Relaxed structures from a DFT study of these cases:
- Ni (Fm-3m)
- pseudomorphic Ni on Ir(100)

They can include metastable forms and reference structures, such as a clean host or a free molecule. Learned potentials proposed many of the starting structures, and made any amorphous part.

Whole layers (Ir9Ni, net moment 0.8 μB), relaxed in r2SCAN+rVV10 with the first 2 atoms held:
10
Lattice="2.7111 0 0 0 2.7111 0 0 0 37.3" pbc="T T F"
Ir 0 0 2
Ir 1.355 1.355 3.917
Ir 0 0 5.828
Ir 1.355 1.355 7.758
Ir 0 0 9.67
Ir 1.355 1.355 11.581
Ir 0 0 13.503
Ir 1.355 1.355 15.425
Ir 0 0 17.336
Ni 1.355 1.355 18.947

Whole layers (Ir9Ni), relaxed in PBEsol with the first 2 atoms held:
10
Lattice="2.7085 0 0 0 2.7085 0 0 0 37.2649" pbc="T T F"
Ir 0 0 1.998
Ir 1.354 1.354 3.913
Ir 0 0 5.82
Ir 1.354 1.354 7.748
Ir 0 0 9.659
Ir 1.354 1.354 11.566
Ir 0 0 13.484
Ir 1.354 1.354 15.412
Ir 0 0 17.309
Ni 1.354 1.354 18.917

Whole layers (Ir9Ni), relaxed in rev-vdW-DF2 with the first 2 atoms held:
10
Lattice="2.7288 0 0 0 2.7288 0 0 0 37.5443" pbc="T T F"
Ir 0 0 2.013
Ir 1.364 1.364 3.943
Ir 0 0 5.864
Ir 1.364 1.364 7.807
Ir 0 0 9.732
Ir 1.364 1.364 11.653
Ir 0 0 13.586
Ir 1.364 1.364 15.528
Ir 0 0 17.44
Ni 1.364 1.364 19.067

Whole layers (Ir9Ni, net moment 0.4 μB), relaxed in RPBE with the first 2 atoms held:
10
Lattice="2.7481 0 0 0 2.7481 0 0 0 37.8099" pbc="T T F"
Ir 0 0 2.027
Ir 1.374 1.374 3.97
Ir 0 0 5.904
Ir 1.374 1.374 7.861
Ir 0 0 9.8
Ir 1.374 1.374 11.735
Ir 0 0 13.682
Ir 1.374 1.374 15.637
Ir 0 0 17.56
Ni 1.374 1.374 19.215

Whole layers (Ir9Ni2, net moment 1.6 μB), relaxed in r2SCAN+rVV10 with the first 2 atoms held:
11
Lattice="2.7111 0 0 0 2.7111 0 0 0 37.3" pbc="T T F"
Ir 0 0 2
Ir 1.355 1.355 3.917
Ir 0.002 0.002 5.829
Ir 1.359 1.359 7.759
Ir 0.004 0.004 9.67
Ir 1.361 1.361 11.582
Ir 0.007 0.007 13.505
Ir 1.363 1.363 15.428
Ir 0.008 0.008 17.309
Ni 1.363 1.363 19.068
Ni 0.008 0.008 20.478

Whole layers (Ir9Ni2, net moment 1.1 μB), relaxed in PBEsol with the first 2 atoms held:
11
Lattice="2.7085 0 0 0 2.7085 0 0 0 37.2649" pbc="T T F"
Ir 0 0 1.998
Ir 1.354 1.354 3.913
Ir 0.001 0.001 5.821
Ir 1.355 1.355 7.749
Ir 0.001 0.001 9.66
Ir 1.356 1.356 11.57
Ir 0.002 0.002 13.488
Ir 1.356 1.356 15.412
Ir 0.002 0.002 17.294
Ni 1.356 1.356 19.022
Ni 0.002 0.002 20.456

Whole layers (Ir9Ni2, net moment 1.2 μB), relaxed in rev-vdW-DF2 with the first 2 atoms held:
11
Lattice="2.7288 0 0 0 2.7288 0 0 0 37.5443" pbc="T T F"
Ir 0 0 2.013
Ir 1.364 1.364 3.943
Ir 0 0 5.865
Ir 1.364 1.364 7.808
Ir 0 0 9.733
Ir 1.365 1.365 11.658
Ir 0 0 13.591
Ir 1.365 1.365 15.529
Ir 0 0 17.425
Ni 1.364 1.364 19.173
Ni 0 0 20.632

Whole layers (Ir9Ni2, net moment 1.3 μB), relaxed in RPBE with the first 2 atoms held:
11
Lattice="2.7481 0 0 0 2.7481 0 0 0 37.8099" pbc="T T F"
Ir 0 0 2.027
Ir 1.374 1.374 3.97
Ir 0 0 5.905
Ir 1.374 1.374 7.862
Ir 0.001 0.001 9.8
Ir 1.375 1.375 11.737
Ir 0.001 0.001 13.684
Ir 1.375 1.375 15.636
Ir 0.001 0.001 17.542
Ni 1.375 1.375 19.328
Ni 0.001 0.001 20.833

Whole layers (Ir9Ni3, net moment 2.3 μB), relaxed in r2SCAN+rVV10 with the first 2 atoms held:
12
Lattice="2.7111 0 0 0 2.7111 0 0 0 37.3" pbc="T T F"
Ir 0 0 2
Ir 1.355 1.355 3.917
Ir 0 0 5.828
Ir 1.355 1.355 7.76
Ir 0 0 9.67
Ir 1.355 1.355 11.581
Ir 0 0 13.507
Ir 1.355 1.355 15.429
Ir 2.711 2.711 17.315
Ni 1.355 1.355 19.021
Ni 2.711 2.711 20.552
Ni 1.355 1.355 21.924

Whole layers (Ir9Ni3, net moment 1.4 μB), relaxed in PBEsol with the first 2 atoms held:
12
Lattice="2.7085 0 0 0 2.7085 0 0 0 37.2649" pbc="T T F"
Ir 0 0 1.998
Ir 1.354 1.354 3.913
Ir 0 0 5.821
Ir 1.354 1.354 7.75
Ir 0 0 9.659
Ir 1.354 1.354 11.569
Ir 0 0 13.49
Ir 1.355 1.355 15.412
Ir 0 0 17.298
Ni 1.355 1.355 18.987
Ni 0 0 20.493
Ni 1.354 1.354 21.872

Whole layers (Ir9Ni3, net moment 1.5 μB), relaxed in rev-vdW-DF2 with the first 2 atoms held:
12
Lattice="2.7288 0 0 0 2.7288 0 0 0 37.5443" pbc="T T F"
Ir 0 0 2.013
Ir 1.364 1.364 3.943
Ir 0 0 5.864
Ir 1.365 1.365 7.808
Ir 0 0 9.732
Ir 1.365 1.365 11.655
Ir 0 0 13.59
Ir 1.365 1.365 15.526
Ir 0 0 17.427
Ni 1.365 1.365 19.135
Ni 0 0 20.666
Ni 1.365 1.365 22.073

Whole layers (Ir9Ni3, net moment 1.8 μB), relaxed in RPBE with the first 2 atoms held:
12
Lattice="2.7481 0 0 0 2.7481 0 0 0 37.8099" pbc="T T F"
Ir 0 0 2.027
Ir 1.374 1.374 3.97
Ir 0 0 5.905
Ir 1.374 1.374 7.863
Ir 0 0 9.8
Ir 1.374 1.374 11.736
Ir 0 0 13.686
Ir 1.374 1.374 15.637
Ir 0 0 17.546
Ni 1.374 1.374 19.292
Ni 0 0 20.894
Ni 1.374 1.374 22.347

Whole layers (Ir9Ni, net moment 1.2 μB), relaxed in r2SCAN+rVV10 with the first 2 atoms held:
10
Lattice="2.7111 0 0 0 2.7111 0 0 0 37.3" pbc="T T F"
Ir 0 0 2
Ir 1.355 1.355 3.917
Ir 0 0 5.829
Ir 1.355 1.355 7.758
Ir 0 0 9.668
Ir 1.355 1.355 11.584
Ir 0 0 13.511
Ir 1.355 1.355 15.39
Ni 0 0 17.159
Ir 1.355 1.355 18.8

Whole layers (Ir9Ni), relaxed in PBEsol with the first 2 atoms held:
10
Lattice="2.7085 0 0 0 2.7085 0 0 0 37.2649" pbc="T T F"
Ir 0 0 1.998
Ir 1.354 1.354 3.913
Ir 0 0 5.821
Ir 1.354 1.354 7.748
Ir 0 0 9.657
Ir 1.354 1.354 11.57
Ir 0 0 13.494
Ir 1.354 1.354 15.377
Ni 0 0 17.126
Ir 1.354 1.354 18.769

Whole layers (Ir9Ni), relaxed in rev-vdW-DF2 with the first 2 atoms held:
10
Lattice="2.7288 0 0 0 2.7288 0 0 0 37.5443" pbc="T T F"
Ir 0 0 2.013
Ir 1.364 1.364 3.943
Ir 0 0 5.865
Ir 1.364 1.364 7.806
Ir 0 0 9.73
Ir 1.364 1.364 11.656
Ir 0 0 13.595
Ir 1.364 1.364 15.493
Ni 0 0 17.257
Ir 1.364 1.364 18.921

Whole layers (Ir9Ni), relaxed in RPBE with the first 2 atoms held:
10
Lattice="2.7481 0 0 0 2.7481 0 0 0 37.8099" pbc="T T F"
Ir 0 0 2.027
Ir 1.374 1.374 3.97
Ir 0 0 5.906
Ir 1.374 1.374 7.861
Ir 0 0 9.798
Ir 1.374 1.374 11.739
Ir 0 0 13.692
Ir 1.374 1.374 15.599
Ni 0 0 17.398
Ir 1.374 1.374 19.088
